Relaxed point defects in AgZn2InTe4 (I-4)

Each is one defect in a periodic cell, named by the atoms that it adds and removes. Nearby atoms may have rearranged, and its site needn't be the most stable one. Unless it was free, the lattice is the bulk crystal's, which may come from another functional.

One Te vacancy (Ag6In6Te23Zn12, charge +2), relaxed in r2SCAN:
47
Lattice="3.1512 -9.4536 -6.273 3.1512 9.4536 -6.273 9.4536 -3.1512 6.273" pbc="T T T"
Zn 6.284 -3.192 -9.486
In 9.846 -0.497 -8.96
Zn 5.855 3.505 -9.021
Te 4.788 -4.662 -7.849
Te 7.65 -1.623 -7.794
Te 4.807 1.518 -7.796
Zn 6.664 -5.953 -6.69
Ag 9.424 -3.163 -6.289
Ag 3.154 -3.082 -6.264
Zn 6.32 0.044 -6.198
Zn 12.597 0.002 -6.192
Ag 9.468 3.141 -6.24
Zn 6.298 6.277 -6.239
Te 7.873 -4.878 -4.691
Te 14.183 -4.838 -4.722
Te 10.982 -1.462 -4.732
Te 4.705 -1.428 -4.737
Te 7.937 1.452 -4.724
Te 4.717 4.821 -4.741
Zn 9.511 -6.354 -3.178
In 12.55 -3.177 -3.156
In 6.273 -3.116 -3.157
Zn 3.124 0.031 -3.184
In 6.361 3.159 -3.162
Zn 9.46 -0.007 -3.109
Te 10.879 -10.966 -1.557
Te 10.879 -4.766 -1.554
Te 7.982 -1.571 -1.554
Te 4.649 1.533 -1.59
Te 10.92 1.573 -1.55
Te 8.02 -7.842 -1.513
Te 4.634 -4.744 -1.516
Te 1.772 -1.564 -1.549
Te 8.009 4.763 -1.543
Ag 12.304 5.993 -0.388
Zn 9.444 -3.15 -0.033
Ag 6.353 0.021 -0.012
Ag 12.598 0.004 -0.02
Zn 9.47 3.161 -0.021
Te 11.053 -7.95 1.524
Te 7.881 -4.602 1.519
Te 4.82 -1.732 1.495
Te 11.035 -1.697 1.504
Te 7.892 1.695 1.509
In 9.444 -6.261 3.145
Zn 6.362 -3.192 3.137
In 9.464 -0.018 3.088

One Te vacancy (Ag6In6Te23Zn12, charge +1, atomic moments summing to 0.5 μB), relaxed in r2SCAN:
47
Lattice="3.1512 -9.4536 -6.273 3.1512 9.4536 -6.273 9.4536 -3.1512 6.273" pbc="T T T"
Zn 6.341 -3.137 -9.394
Zn 5.882 3.479 -9.033
Te 4.797 -4.676 -7.842
Te 7.801 -1.612 -7.818
Te 4.841 1.502 -7.772
Zn 6.67 -5.969 -6.673
Zn 6.384 -0.068 -6.253
Zn 12.558 -0.017 -6.253
Ag 3.176 3.155 -6.277
Ag 9.43 -3.219 -6.244
Ag 3.159 -3.105 -6.238
Zn 6.371 6.29 -6.203
Te 7.867 -4.905 -4.659
Te 14.194 -4.864 -4.695
Te 10.992 -1.483 -4.736
Te 4.723 -1.437 -4.721
Te 7.93 1.439 -4.745
Te 4.725 4.842 -4.723
In 6.173 -9.337 -3.282
Zn 3.134 0.022 -3.17
In 6.364 3.15 -3.175
Zn 9.498 -6.385 -3.098
In 12.573 -3.161 -3.148
In 6.274 -3.135 -3.131
Zn 9.466 -0.005 -3.136
Zn 9.44 6.318 -3.109
Te 8.002 -7.899 -1.561
Te 8.008 -1.574 -1.56
Te 4.672 1.518 -1.574
Te 10.906 -10.997 -1.535
Te 4.648 -4.781 -1.494
Te 10.906 -4.759 -1.541
Te 1.786 -1.591 -1.544
Te 10.933 1.555 -1.549
Te 8.007 4.731 -1.529
Ag 12.347 5.98 -0.338
Ag 6.392 -6.349 0.032
Zn 9.445 -3.168 -0.017
Ag 6.339 -0.048 0.028
Zn 9.476 3.137 -0.009
Te 11.028 -7.981 1.525
Te 11.044 -1.701 1.512
Te 7.882 1.689 1.521
Te 7.852 -4.572 1.559
Te 4.759 -1.685 1.574
In 9.438 -6.258 3.14
In 9.457 -0.025 3.095

One In vacancy (Ag6In5Te24Zn12, charge -3), relaxed in r2SCAN:
47
Lattice="3.1512 -9.4536 -6.273 3.1512 9.4536 -6.273 9.4536 -3.1512 6.273" pbc="T T T"
Ag 6.3 0.004 -12.532
Zn 6.398 -3.222 -9.531
In 9.463 -0.041 -9.397
Zn 6.296 3.143 -9.352
Te 4.871 -4.704 -7.816
Te 7.757 -1.618 -7.817
Te 4.845 1.58 -7.756
Zn 6.363 -6.439 -6.359
Ag 9.567 -3.235 -6.373
Ag 3.174 -3.143 -6.267
Zn 12.602 -0.015 -6.276
Zn 6.467 0.04 -6.191
Ag 9.372 3.047 -6.173
Ag 3.207 3.28 -6.186
Zn 6.15 6.259 -6.176
Te 7.877 -4.845 -4.761
Te 4.715 -7.75 -4.695
Te 14.188 -4.865 -4.728
Te 11.006 -1.474 -4.736
Te 4.723 -1.438 -4.721
Te 7.741 1.556 -4.566
Te 4.863 4.738 -4.57
Zn 9.377 0.081 -3.254
Zn 9.459 -6.308 -3.184
In 6.285 -3.168 -3.131
In 12.644 -3.132 -3.141
In 12.566 3.153 -3.108
Zn 3.229 0.082 -3.03
Zn 9.345 6.223 -3.035
Te 4.712 1.713 -1.704
Te 7.871 4.577 -1.731
Te 10.912 -11.033 -1.57
Te 10.905 -4.728 -1.555
Te 1.692 -1.554 -1.559
Te 7.983 -1.551 -1.554
Te 7.995 -7.846 -1.542
Te 4.596 -4.728 -1.495
Te 10.887 1.541 -1.54
Ag 6.181 0.072 -0.077
Zn 9.393 3.291 -0.118
Zn 9.428 -3.131 0.005
Te 7.844 -4.603 1.543
Te 4.749 -1.7 1.531
Te 11.053 -1.693 1.538
Te 7.876 1.702 1.493
Te 11.039 -7.999 1.559
In 9.475 0.036 3.123

One interstitial Te atom (Ag6In6Te25Zn12, charge -2), loosely relaxed in r2SCAN:
49
Lattice="3.1512 -9.4536 -6.273 3.1512 9.4536 -6.273 9.4536 -3.1512 6.273" pbc="T T T"
Zn 6.261 -3.149 -9.362
Te 5.022 1.599 -8.004
Te 7.767 -1.552 -7.825
Te 4.888 -4.582 -7.71
Ag 3.424 3.338 -6.573
Zn 6.419 -6.154 -6.323
Ag 9.47 -3.109 -6.286
Ag 15.614 -3.102 -6.312
Zn 6.293 0.015 -6.266
Ag 3.181 -3.061 -6.201
Zn 12.482 0.015 -6.181
Te 4.775 -7.717 -4.857
Te 14.166 -4.856 -4.719
Te 7.981 -4.838 -4.691
Te 4.693 -1.35 -4.656
Te 7.913 1.5 -4.747
Te 4.71 4.894 -4.722
Te 10.939 -1.424 -4.62
Zn 3.251 -6.235 -3.285
In 6.323 -3.117 -3.289
In 6.319 3.189 -3.157
In 12.54 3.169 -3.167
In 6.276 -9.386 -3.144
Zn 9.412 -6.349 -3.062
In 12.591 -3.163 -3.114
Zn 9.389 0.043 -3.05
Zn 2.936 0.202 -3.003
Te 10.901 -4.833 -1.601
Te 4.611 -4.677 -1.613
Te 7.948 -1.611 -1.584
Te 4.649 1.613 -1.579
Te 7.994 4.846 -1.647
Te 10.698 -10.933 -1.473
Te 7.91 -7.817 -1.473
Te 1.625 -1.59 -1.518
Te 10.866 1.65 -1.521
Zn 9.517 -3.128 -0.068
Ag 6.231 -0.066 -0.087
Ag 6.281 -6.146 0.037
Zn 3.133 -3.153 -0.035
Zn 9.331 3.271 -0.002
Te 11.736 -2.131 0.892
Te 7.551 1.929 1.336
Te 9.625 -0.132 1.417
Te 11.012 -7.949 1.51
Te 7.902 -4.459 1.537
Te 4.683 -1.651 1.513
Zn 6.314 -3.007 3.116
In 10.401 -1.042 3.974

One interstitial Te atom (Ag6In6Te25Zn12, charge -1, atomic moments summing to 0.6 μB), relaxed in r2SCAN:
49
Lattice="3.1512 -9.4536 -6.273 3.1512 9.4536 -6.273 9.4536 -3.1512 6.273" pbc="T T T"
Zn 6.273 -3.193 -9.395
Te 4.955 1.598 -7.949
Te 7.746 -1.577 -7.831
Te 4.95 -4.597 -7.629
Ag 3.316 3.308 -6.53
Ag 9.485 -3.105 -6.311
Zn 6.297 0.022 -6.291
Zn 6.442 -6.19 -6.215
Ag 3.161 -3.089 -6.195
Ag 15.729 -3.106 -6.237
Zn 12.533 0.031 -6.177
Te 4.791 -7.712 -4.774
Te 4.7 4.88 -4.76
Te 14.191 -4.883 -4.731
Te 8.007 -4.802 -4.669
Te 4.748 -1.42 -4.694
Te 10.965 -1.433 -4.661
Te 7.892 1.478 -4.745
Zn 3.235 -6.254 -3.205
In 12.621 -3.16 -3.166
In 6.343 -3.134 -3.21
In 6.295 3.182 -3.179
In 6.294 -9.423 -3.113
Zn 3.108 -0.002 -3.08
Zn 9.405 0.021 -3.091
Zn 9.424 -6.33 -3.038
Te 7.984 4.867 -1.695
Te 10.963 -4.824 -1.609
Te 4.613 -4.684 -1.568
Te 4.554 1.632 -1.62
Te 10.859 1.667 -1.579
Te 7.948 -7.837 -1.472
Te 1.65 -1.552 -1.53
Te 7.991 -1.588 -1.545
Te 10.73 -11.056 -1.395
Ag 6.178 -0.036 -0.165
Zn 9.541 -3.196 -0.101
Zn 9.355 3.311 -0.06
Ag 6.278 -6.204 0.044
Zn 3.144 -3.124 -0.015
Te 11.584 -2.07 1.072
Te 7.44 2.054 1.215
Te 9.469 0.039 1.37
Te 11.037 -7.963 1.544
Te 7.905 -4.492 1.503
Te 4.713 -1.624 1.505
In 9.417 -6.259 3.091
Zn 6.336 -3.026 3.065
In 10.208 -0.796 3.903

One interstitial Ag atom (Ag7In6Te24Zn12, charge +1), relaxed in r2SCAN:
49
Lattice="3.1512 -9.4536 -6.273 3.1512 9.4536 -6.273 9.4536 -3.1512 6.273" pbc="T T T"
Zn 6.311 -3.15 -9.422
In 9.358 -0.013 -9.412
Zn 6.273 3.139 -9.43
Te 4.874 -4.681 -7.794
Te 7.737 -1.608 -7.793
Te 4.842 1.596 -7.824
Zn 6.19 6.196 -6.411
Zn 6.332 -6.291 -6.292
Ag 3.16 -3.133 -6.267
Ag 9.447 -3.148 -6.254
Zn 6.281 0.004 -6.287
Ag 3.157 3.142 -6.267
Zn 12.59 -0.006 -6.236
Ag 9.357 3.236 -6.173
Ag 3.247 9.37 -6.18
Te 4.715 -7.722 -4.752
Te 7.9 -4.849 -4.724
Te 14.187 -4.846 -4.724
Te 4.72 -1.453 -4.733
Te 10.999 -1.461 -4.722
Te 7.883 1.429 -4.733
Te 4.702 4.83 -4.727
Ag 9.453 -9.458 -3.3
Zn 9.444 6.285 -3.153
Zn 9.469 -6.261 -3.129
In 6.318 -3.132 -3.137
In 12.597 -3.144 -3.128
Zn 3.185 0.004 -3.142
Zn 9.44 -0.008 -3.135
In 6.309 3.133 -3.142
Te 4.604 -4.758 -1.595
Te 1.683 -1.558 -1.593
Te 10.938 1.544 -1.573
Te 7.976 4.769 -1.559
Te 10.966 -11.079 -1.494
Te 7.931 -7.824 -1.498
Te 10.914 -4.727 -1.522
Te 7.979 -1.533 -1.519
Te 4.627 1.552 -1.524
Zn 9.562 3.24 -0.151
Zn 9.449 -3.126 -0.022
Ag 6.303 0.013 0.097
Te 11.05 -7.995 1.514
Te 7.871 -4.579 1.528
Te 4.618 -1.785 1.497
Te 11.061 -1.71 1.534
Te 7.985 1.797 1.522
In 9.45 -6.308 3.097
In 9.557 0.012 3.142

One interstitial In atom (Ag6In7Te24Zn12, charge +3), relaxed in r2SCAN:
49
Lattice="3.1512 -9.4536 -6.273 3.1512 9.4536 -6.273 9.4536 -3.1512 6.273" pbc="T T T"
Zn 6.322 -3.157 -9.469
Zn 6.256 3.125 -9.464
In 9.141 -0.021 -9.433
Te 4.959 -4.653 -7.751
Te 7.685 -1.651 -7.773
Te 4.862 1.598 -7.838
Zn 6.142 6.105 -6.553
Zn 6.405 -6.301 -6.293
Ag 3.214 -3.143 -6.252
Ag 9.44 -3.141 -6.271
Zn 6.257 0.002 -6.289
Ag 3.208 3.157 -6.266
Ag 9.311 3.251 -6.156
Zn 12.587 -0.037 -6.139
Ag 3.257 9.287 -6.145
Te 4.675 -7.696 -4.842
Te 7.91 1.389 -4.769
Te 14.142 -4.874 -4.732
Te 7.917 -4.83 -4.724
Te 4.739 -1.46 -4.723
Te 10.98 -1.495 -4.717
Te 4.756 4.842 -4.735
In 9.453 -9.463 -3.374
In 6.335 3.079 -3.187
Zn 9.421 6.078 -3.201
Zn 9.509 -6.094 -3.106
In 6.337 -3.114 -3.133
In 12.608 -3.129 -3.12
Zn 3.227 -0.028 -3.127
Zn 9.443 -0.016 -3.138
Te 4.637 -4.795 -1.654
Te 10.947 -11.058 -1.59
Te 7.934 -7.894 -1.587
Te 1.667 -1.566 -1.621
Te 10.968 1.504 -1.591
Te 7.937 4.729 -1.551
Te 10.975 -4.712 -1.472
Te 8.003 -1.537 -1.5
Te 4.665 1.533 -1.52
Zn 9.634 3.263 -0.268
Zn 9.488 -3.108 -0.02
Ag 6.332 0.005 0.088
Te 11.07 -7.99 1.483
Te 7.909 -4.62 1.465
Te 4.575 -1.797 1.539
Te 11.147 -1.736 1.514
Te 8.059 1.79 1.612
In 9.455 -6.342 3.073
In 9.783 -0.004 3.172

Te in place of one Ag atom (Ag5In6Te25Zn12, charge +3), loosely relaxed in r2SCAN:
48
Lattice="3.1512 -9.4536 -6.273 3.1512 9.4536 -6.273 9.4536 -3.1512 6.273" pbc="T T T"
Zn 6.417 -3.19 -9.381
In 9.519 -0.1 -9.316
Zn 6.186 3.207 -9.348
Te 4.84 -4.651 -7.821
Te 7.737 -1.585 -7.789
Te 4.841 1.581 -7.804
Zn 6.38 -6.226 -6.417
Ag 9.398 -3.187 -6.258
Ag 3.149 -3.11 -6.271
Ag 9.445 3.16 -6.264
Zn 6.285 0.007 -6.245
Zn 12.507 0.073 -6.143
Zn 6.396 6.198 -6.133
Te 7.893 1.454 -4.755
Te 4.817 -7.648 -4.664
Te 14.068 -4.962 -4.67
Te 7.854 -4.877 -4.706
Te 4.704 -1.459 -4.726
Te 10.945 -1.47 -4.744
Te 4.698 4.806 -4.738
Zn 9.396 -0.011 -3.151
Zn 3.226 0.078 -3.179
In 6.317 3.123 -3.161
In 12.509 3.088 -3.185
Zn 9.414 6.218 -3.18
Zn 9.462 -6.292 -3.145
In 6.308 -3.124 -3.127
In 12.515 -3.056 -3.068
Te 10.782 -10.868 -1.627
Te 4.605 -4.742 -1.561
Te 1.846 -1.718 -1.602
Te 10.899 1.503 -1.552
Te 7.95 4.766 -1.558
Te 8.005 -7.846 -1.543
Te 10.9 -4.75 -1.544
Te 7.988 -1.557 -1.533
Te 4.644 1.549 -1.532
Zn 9.379 3.097 -0.17
Zn 9.444 -3.149 -0.038
Te 0.004 -0.004 -0.005
Ag 6.357 0.026 0.01
Ag 12.594 -0.024 0.003
Te 11.055 -7.968 1.524
Te 7.872 -4.595 1.525
Te 4.792 -1.673 1.536
Te 11.048 -1.731 1.528
Te 7.896 1.736 1.543
In 9.568 0.064 3.051

Te in place of one Ag atom (Ag5In6Te25Zn12, charge +1), loosely relaxed in r2SCAN:
48
Lattice="3.1512 -9.4536 -6.273 3.1512 9.4536 -6.273 9.4536 -3.1512 6.273" pbc="T T T"
Zn 6.428 -3.241 -9.395
In 9.545 -0.083 -9.376
Zn 6.276 3.219 -9.33
Te 4.869 -4.711 -7.818
Te 7.774 -1.599 -7.835
Te 4.86 1.581 -7.811
Zn 6.402 -6.29 -6.388
Ag 9.457 -3.167 -6.288
Zn 6.32 -0.011 -6.288
Ag 3.152 3.139 -6.27
Zn 12.519 0.097 -6.223
Ag 9.434 3.179 -6.247
Te 15.149 -2.639 -5.699
Te 7.922 -4.872 -4.75
Te 4.754 -1.495 -4.782
Te 10.994 -1.464 -4.755
Te 7.909 1.432 -4.755
Te 4.749 4.839 -4.792
Te 4.882 -7.604 -4.591
Te 14.003 -5.055 -4.579
Zn 9.482 -6.308 -3.151
In 6.328 -3.166 -3.154
Zn 3.182 -0.115 -3.164
Zn 9.453 -0.013 -3.152
In 6.302 3.116 -3.19
Zn 9.419 6.175 -3.208
In 12.539 -3.103 -3.072
Te 10.724 -10.855 -1.717
Te 8.004 -1.563 -1.559
Te 4.627 1.515 -1.6
Te 10.954 1.533 -1.597
Te 7.971 4.712 -1.567
Te 7.966 -7.8 -1.547
Te 10.874 -4.75 -1.517
Te 4.633 -4.709 -1.521
Te 1.697 -1.526 -1.537
Zn 3.148 -3.106 -0.076
Zn 9.408 3.046 -0.144
Ag 12.597 -6.306 -0.018
Zn 9.419 -3.152 -0.007
Ag 6.322 0.003 -0.019
Te 11.071 -8.014 1.529
Te 11.094 -1.764 1.508
Te 4.775 -1.723 1.505
Te 7.887 1.662 1.537
Te 7.903 -4.643 1.55
In 9.589 -0.006 3.048
In 9.545 -6.292 3.154

Te in place of one Ag atom (Ag5In6Te25Zn12, charge +2, atomic moments summing to 0.6 μB), loosely relaxed in r2SCAN:
48
Lattice="3.1512 -9.4536 -6.273 3.1512 9.4536 -6.273 9.4536 -3.1512 6.273" pbc="T T T"
Zn 6.431 -3.245 -9.379
Zn 6.269 3.217 -9.352
In 9.533 -0.083 -9.322
Te 4.86 -4.693 -7.808
Te 7.747 -1.601 -7.807
Te 4.871 1.561 -7.847
Zn 6.424 -6.244 -6.39
Ag 9.452 -3.162 -6.288
Ag 3.158 -3.139 -6.273
Zn 6.28 -0.013 -6.261
Ag 3.172 3.112 -6.309
Ag 9.39 3.204 -6.262
Zn 12.53 0.111 -6.217
Zn 6.295 6.31 -6.199
Te 15.388 -2.817 -5.924
Te 11.027 -1.483 -4.771
Te 7.915 1.416 -4.768
Te 4.726 4.788 -4.756
Te 7.909 -4.846 -4.727
Te 4.702 -1.468 -4.727
Te 4.908 -7.6 -4.603
Te 14.042 -5.069 -4.632
Zn 9.46 -0.043 -3.179
In 6.335 3.092 -3.179
Zn 9.411 6.184 -3.205
Zn 9.466 -6.301 -3.147
In 6.317 -3.137 -3.136
In 12.546 -3.135 -3.085
Zn 3.17 0.004 -3.144
In 12.583 3.131 -3.143
Te 10.744 -10.846 -1.731
Te 8.012 -1.556 -1.555
Te 4.644 1.532 -1.558
Te 10.923 1.499 -1.579
Te 7.968 4.726 -1.564
Te 7.963 -7.791 -1.53
Te 10.893 -4.764 -1.524
Te 4.578 -4.672 -1.529
Te 1.714 -1.578 -1.534
Zn 9.375 3.036 -0.156
Zn 9.441 -3.151 -0.029
Ag 6.333 -0.015 -0.013
Te 11.064 -7.983 1.537
Te 7.884 -4.617 1.522
Te 4.768 -1.694 1.536
Te 11.078 -1.738 1.503
Te 7.866 1.681 1.537
In 9.592 0.042 3.032

Te in place of one In atom (Ag6In5Te25Zn12, charge +1), loosely relaxed in r2SCAN:
48
Lattice="3.1512 -9.4536 -6.273 3.1512 9.4536 -6.273 9.4536 -3.1512 6.273" pbc="T T T"
Zn 6.254 -3.11 -9.38
Zn 6.291 3.153 -9.41
Te 4.843 -4.714 -7.812
Te 7.774 -1.596 -7.827
Te 4.842 1.602 -7.807
Ag 3.154 -3.153 -6.266
Zn 6.276 -0.032 -6.318
Zn 6.268 -6.278 -6.237
Ag 9.433 -3.145 -6.245
Te 8.013 1.343 -4.812
Te 4.602 4.975 -4.834
Te 4.698 -7.756 -4.719
Te 7.894 -4.858 -4.726
Te 14.189 -4.824 -4.732
Te 4.723 -1.463 -4.734
Te 11.03 -1.466 -4.74
Zn 3.114 -0.04 -3.188
Te 6.301 3.136 -3.163
In 6.306 -9.434 -3.135
Zn 9.458 -6.3 -3.132
In 6.308 -3.161 -3.133
In 12.598 -3.155 -3.115
Zn 9.503 -0.062 -3.094
Te 10.895 1.579 -1.551
Te 10.906 -11.036 -1.532
Te 8.009 -7.866 -1.545
Te 10.909 -4.753 -1.534
Te 4.605 -4.748 -1.545
Te 7.997 -1.575 -1.535
Te 1.678 -1.542 -1.54
Te 8.066 4.818 -1.476
Te 4.516 1.452 -1.449
Zn 3.183 -3.117 -0.054
Ag 12.597 -12.584 0.009
Zn 9.458 -9.443 0.004
Ag 6.329 -6.291 -0.022
Zn 9.453 -3.168 -0.008
Ag 6.333 -0.026 0.031
Ag 12.569 0.004 -0.019
Zn 9.473 3.118 0.05
Te 11.047 -7.998 1.543
Te 7.864 -4.609 1.543
Te 4.727 -1.691 1.542
Te 11.034 -1.697 1.528
Te 7.859 1.691 1.558
In 9.464 -6.303 3.129
Zn 6.344 -3.104 3.094
In 9.46 -0.01 3.142

Ag in place of one Zn atom (Ag7In6Te24Zn11, charge -1), relaxed in r2SCAN:
48
Lattice="3.1512 -9.4536 -6.273 3.1512 9.4536 -6.273 9.4536 -3.1512 6.273" pbc="T T T"
Zn 6.306 -3.152 -9.418
Ag 6.295 3.129 -9.402
Te 4.857 -4.713 -7.813
Te 7.756 -1.582 -7.831
Te 4.776 1.528 -7.732
Zn 6.324 -6.332 -6.285
Ag 9.447 -3.135 -6.271
Zn 6.264 -0.035 -6.267
Te 4.755 -7.814 -4.826
Te 7.879 -4.834 -4.736
Te 14.181 -4.846 -4.725
Te 4.72 -1.493 -4.701
Te 11.024 -1.458 -4.731
Te 7.898 1.433 -4.749
Te 4.724 4.855 -4.742
In 6.286 -9.441 -3.186
In 6.325 3.148 -3.165
Zn 9.419 -6.305 -3.148
In 6.307 -3.164 -3.07
In 12.598 -3.153 -3.096
Zn 3.158 -0.019 -3.136
Zn 9.474 0.004 -3.147
Te 7.958 -7.86 -1.568
Te 10.867 -4.749 -1.554
Te 1.705 -1.582 -1.551
Te 4.638 1.561 -1.571
Te 10.916 1.579 -1.554
Te 10.885 -11.035 -1.523
Te 4.66 -4.708 -1.468
Te 8.027 -1.537 -1.539
Te 7.991 4.742 -1.539
Zn 9.418 -9.412 -0.015
Ag 6.333 -6.293 0.04
Ag 12.599 -6.28 -0.022
Zn 3.192 -3.141 0.001
Zn 9.45 -3.145 0.006
Ag 6.31 -0.001 0.006
Ag 12.575 0.008 0.026
Zn 9.459 3.149 -0.004
Ag 12.596 6.272 -0.03
Te 10.989 -7.954 1.465
Te 7.867 -4.58 1.566
Te 4.759 -1.694 1.556
Te 11.031 -1.699 1.569
Te 7.866 1.701 1.552
In 9.477 -6.311 3.096
Zn 6.302 -3.144 3.145
In 9.444 -0.004 3.164

Ag in place of one In atom (Ag7In5Te24Zn12, charge -2), relaxed in r2SCAN:
48
Lattice="3.1512 -9.4536 -6.273 3.1512 9.4536 -6.273 9.4536 -3.1512 6.273" pbc="T T T"
Ag 6.303 0.007 -12.532
Zn 6.363 -3.185 -9.486
In 9.463 -0.032 -9.401
Zn 6.293 3.142 -9.363
Te 4.87 -4.702 -7.818
Te 7.76 -1.615 -7.823
Te 4.837 1.577 -7.778
Zn 6.314 -6.383 -6.311
Ag 9.503 -3.161 -6.283
Ag 3.171 -3.146 -6.272
Ag 9.439 3.107 -6.258
Zn 6.387 0.005 -6.242
Zn 6.202 6.292 -6.232
Te 4.702 -7.755 -4.691
Te 7.878 -4.852 -4.749
Te 14.201 -4.847 -4.718
Te 11.032 -1.452 -4.718
Te 4.717 -1.443 -4.724
Te 7.868 1.468 -4.72
Te 4.728 4.82 -4.716
Zn 9.468 -6.31 -3.176
Zn 9.401 0.038 -3.212
In 6.292 -3.162 -3.134
In 12.631 -3.145 -3.137
Zn 3.178 0.041 -3.084
Ag 6.299 3.139 -3.12
In 12.576 3.143 -3.122
Zn 9.414 6.258 -3.069
Te 10.931 -11.026 -1.558
Te 8.018 -7.864 -1.558
Te 10.908 -4.736 -1.552
Te 1.673 -1.552 -1.566
Te 7.99 -1.557 -1.552
Te 4.609 1.569 -1.556
Te 10.869 1.556 -1.558
Te 7.978 4.726 -1.563
Te 4.596 -4.725 -1.515
Zn 9.439 3.237 -0.052
Zn 9.467 -9.463 -0.003
Zn 9.438 -3.142 -0.002
Ag 6.247 0.004 -0.005
Ag 12.597 0.06 0.008
Te 7.854 -4.603 1.54
Te 4.74 -1.726 1.549
Te 11.044 -1.694 1.533
Te 7.883 1.697 1.507
Te 11.05 -7.999 1.552
In 9.478 0.028 3.131

Ag in place of one In atom (Ag7In5Te24Zn12, charge -1, atomic moments summing to 0.7 μB), relaxed in r2SCAN:
48
Lattice="3.1512 -9.4536 -6.273 3.1512 9.4536 -6.273 9.4536 -3.1512 6.273" pbc="T T T"
Zn 6.36 -3.195 -9.446
In 9.461 -0.02 -9.401
Zn 6.294 3.149 -9.369
Te 4.871 -4.715 -7.811
Te 7.771 -1.614 -7.813
Te 4.839 1.579 -7.788
Zn 6.311 -6.382 -6.28
Ag 9.508 -3.181 -6.298
Ag 3.167 -3.149 -6.281
Zn 12.615 -0.005 -6.262
Ag 9.443 3.106 -6.28
Zn 6.374 0.007 -6.233
Zn 6.232 6.286 -6.227
Te 4.693 -7.761 -4.693
Te 7.886 -4.851 -4.75
Te 14.219 -4.85 -4.713
Te 11.016 -1.46 -4.729
Te 4.712 -1.446 -4.73
Te 7.874 1.485 -4.729
Te 4.718 4.81 -4.731
Zn 9.464 -6.307 -3.171
Zn 9.405 0.035 -3.189
In 6.292 -3.159 -3.144
In 12.622 -3.149 -3.132
Zn 3.18 0.028 -3.082
Ag 6.291 3.139 -3.127
In 12.588 3.155 -3.131
Zn 9.428 6.272 -3.08
Te 10.924 -11.024 -1.55
Te 8.021 -7.866 -1.557
Te 7.986 -1.551 -1.555
Te 4.604 1.589 -1.572
Te 10.87 1.576 -1.553
Te 7.993 4.712 -1.588
Te 4.604 -4.725 -1.523
Te 10.901 -4.738 -1.549
Te 1.679 -1.558 -1.55
Ag 12.6 -12.598 0.003
Zn 9.436 -3.144 0.008
Ag 6.248 0.012 -0.02
Ag 12.586 0.048 -0.007
Zn 9.438 3.233 -0.012
Te 7.846 -4.606 1.535
Te 4.743 -1.707 1.543
Te 11.046 -1.695 1.536
Te 7.874 1.694 1.51
Te 11.051 -7.993 1.551
In 9.471 0.02 3.134

Zn in place of one Te atom (Ag6In6Te23Zn13, charge +2), relaxed in r2SCAN:
48
Lattice="3.1512 -9.4536 -6.273 3.1512 9.4536 -6.273 9.4536 -3.1512 6.273" pbc="T T T"
Zn 6.351 -3.148 -9.405
In 9.511 -0.12 -9.323
Zn 5.905 3.492 -9.087
Te 4.796 -4.644 -7.841
Te 4.875 1.519 -7.813
Te 7.772 -1.649 -7.738
Zn 6.659 -5.952 -6.682
Ag 3.155 -3.068 -6.26
Ag 3.195 3.162 -6.302
Ag 9.453 -3.239 -6.198
Zn 6.371 -0.011 -6.218
Zn 12.548 0.01 -6.238
Zn 6.336 6.31 -6.216
Te 7.841 -4.895 -4.657
Te 14.21 -4.823 -4.682
Te 10.979 -1.451 -4.733
Te 4.711 -1.414 -4.733
Te 7.942 1.476 -4.741
Te 4.726 4.853 -4.732
Zn 4.333 -8.759 -4.622
Zn 3.151 0.067 -3.186
In 6.379 3.18 -3.169
Zn 9.505 -6.348 -3.143
In 6.273 -3.095 -3.136
In 12.545 -3.132 -3.135
Zn 9.453 0.023 -3.124
Te 7.985 -7.855 -1.569
Te 1.785 -1.542 -1.55
Te 4.674 1.549 -1.584
Te 10.954 1.574 -1.558
Te 10.917 -10.931 -1.548
Te 4.624 -4.733 -1.517
Te 10.885 -4.74 -1.547
Te 7.993 -1.537 -1.549
Te 8.028 4.774 -1.531
Ag 12.375 6.084 -0.296
Zn 9.502 3.168 -0.05
Ag 6.344 -6.295 0.007
Zn 9.441 -3.128 -0.025
Ag 6.348 0.023 0.029
Te 11.035 -7.95 1.495
Te 7.862 -4.563 1.532
Te 4.8 -1.688 1.548
Te 11.057 -1.678 1.49
Te 7.915 1.737 1.51
In 9.443 -6.237 3.13
In 9.493 0.015 3.066
Zn 6.349 -3.137 3.171

Zn in place of one Te atom (Ag6In6Te23Zn13, charge -2), relaxed in r2SCAN:
48
Lattice="3.1512 -9.4536 -6.273 3.1512 9.4536 -6.273 9.4536 -3.1512 6.273" pbc="T T T"
Zn 6.214 2.795 -9.507
Zn 6.386 -3.059 -9.378
Te 4.893 -4.639 -7.886
Te 7.857 -1.569 -7.809
Te 4.761 1.541 -7.651
Zn 6.049 -6.648 -6.455
Zn 6.336 -0.117 -6.279
Ag 9.345 -3.257 -6.179
Ag 3.126 3.236 -6.189
Zn 4.456 -7.515 -4.946
Te 7.73 -5.037 -4.774
Te 7.957 1.434 -4.791
Te 14.258 -4.742 -4.725
Te 4.725 -1.517 -4.71
Te 11.018 -1.495 -4.729
Te 4.769 4.897 -4.725
In 6.039 -9.027 -3.406
Zn 9.475 -0.005 -3.152
In 6.399 3.16 -3.19
Zn 9.382 -6.31 -3.122
In 6.289 -3.275 -3.12
In 12.605 -3.14 -3.073
Zn 3.219 0.007 -3.146
Te 4.528 -4.833 -1.588
Te 8.006 -1.594 -1.58
Te 4.721 1.564 -1.622
Te 10.878 -10.901 -1.548
Te 8.014 -7.868 -1.521
Te 10.901 -4.769 -1.536
Te 1.778 -1.509 -1.481
Te 10.912 1.606 -1.538
Te 8.018 4.796 -1.536
Ag 12.582 -6.378 0.023
Ag 6.353 -6.231 -0.035
Zn 3.307 -3.153 0.034
Zn 9.47 -3.139 0
Ag 6.33 -0.042 0.017
Zn 9.487 3.226 0.002
Zn 9.44 -9.33 0.087
Te 7.866 1.762 1.509
Te 7.854 -4.533 1.57
Te 11.034 -1.682 1.578
Te 4.727 -1.63 1.596
Te 11.016 -7.965 1.684
Zn 6.28 -3.045 3.128
In 9.469 0.098 3.131
In 9.468 -6.198 3.167
Ag 9.39 -3.095 6.097
